Relaxed crystal structures

RbIr2As2 (I4/mmm), relaxed in r2SCAN:
{"group": "I4/mmm", "cell": {"a": 4.028, "c": 14.023}, "sites": [["Rb", "2a", 0, 0, 0], ["Ir", "4d", 0, 0.5, 0.25], ["As", "4e", 0, 0, 0.3486]]}

IrAs3 (Im-3), relaxed in r2SCAN:
{"group": "Im-3", "cell": {"a": 8.514}, "sites": [["Ir", "8c", 0.25, 0.25, 0.25], ["As", "24g", 0, 0.3479, 0.1451]]}

IrAs2 (Pa-3), relaxed in r2SCAN:
{"group": "Pa-3", "cell": {"a": 5.967}, "sites": [["Ir", "4a", 0, 0, 0], ["As", "8c", 0.3818, 0.3818, 0.3818]]}

Rb2IrAs2 (Amm2), relaxed in r2SCAN:
{"group": "Amm2", "cell": {"a": 5.776, "b": 6.693, "c": 15.505}, "sites": [["Rb", "2a", 0, 0, 0], ["Rb", "2a", 0, 0, 0.3692], ["Rb", "2b", 0.5, 0, 0.1551], ["Rb", "2b", 0.5, 0, 0.7842], ["Ir", "4c", 0.2346, 0, 0.5746], ["As", "4d", 0, 0.1809, 0.6868], ["As", "4e", 0.5, 0.1811, 0.4744]]}

Rb2IrAs2 (Cmcm), no spin, relaxed in r2SCAN:
{"group": "Cmcm", "cell": {"a": 6.667, "b": 15.394, "c": 5.799}, "sites": [["Rb", "4c", 0, 0.7935, 0.25], ["Rb", "4c", 0, 0.421, 0.25], ["Ir", "4a", 0, 0, 0], ["As", "8g", 0.1831, 0.1053, 0.25]]}

Rb5As4 (C2/m), relaxed in r2SCAN:
{"group": "C2/m", "cell": {"a": 12.159, "b": 5.447, "c": 10.765, "beta": 114.18}, "sites": [["Rb", "2d", 0, 0.5, 0.5], ["Rb", "4i", 0.3884, 0, 0.0945], ["Rb", "4i", 0.7468, 0, 0.3312], ["As", "4i", 0.0927, 0, 0.1077], ["As", "4i", 0.0422, 0, 0.3031]]}

RbIrAs (P4/nmm), relaxed in r2SCAN:
{"group": "P4/nmm", "origin": 2, "cell": {"a": 4.055, "c": 11.316}, "sites": [["Ir", "2a", 0.75, 0.25, 0], ["As", "2c", 0.25, 0.25, 0.122], ["Rb", "2c", 0.25, 0.25, 0.7069]]}

Ir3As13 (R-3), relaxed in r2SCAN:
{"group": "R-3", "cell": {"a": 12.376, "c": 7.317}, "sites": [["As", "3b", 0, 0, 0.5], ["Ir", "9d", 0.5, 0, 0.5], ["As", "18f", 0.1772, -0.0206, 0.3298], ["As", "18f", 0.0649, -0.2084, 0.1361]]}

IrAs (Pnma), relaxed in r2SCAN:
{"group": "Pnma", "cell": {"a": 5.642, "b": 3.767, "c": 6.023}, "sites": [["Ir", "4c", -0.0043, 0.25, 0.1989], ["As", "4c", 0.1924, 0.25, 0.5902]]}

IrAs (P212121), no spin, relaxed in r2SCAN:
{"group": "P2_12_12_1", "cell": {"a": 3.837, "b": 5.648, "c": 5.948}, "sites": [["Ir", "4a", 0.0526, 0.2369, 0.3041], ["As", "4a", 0.029, 0.4357, 0.9094]]}
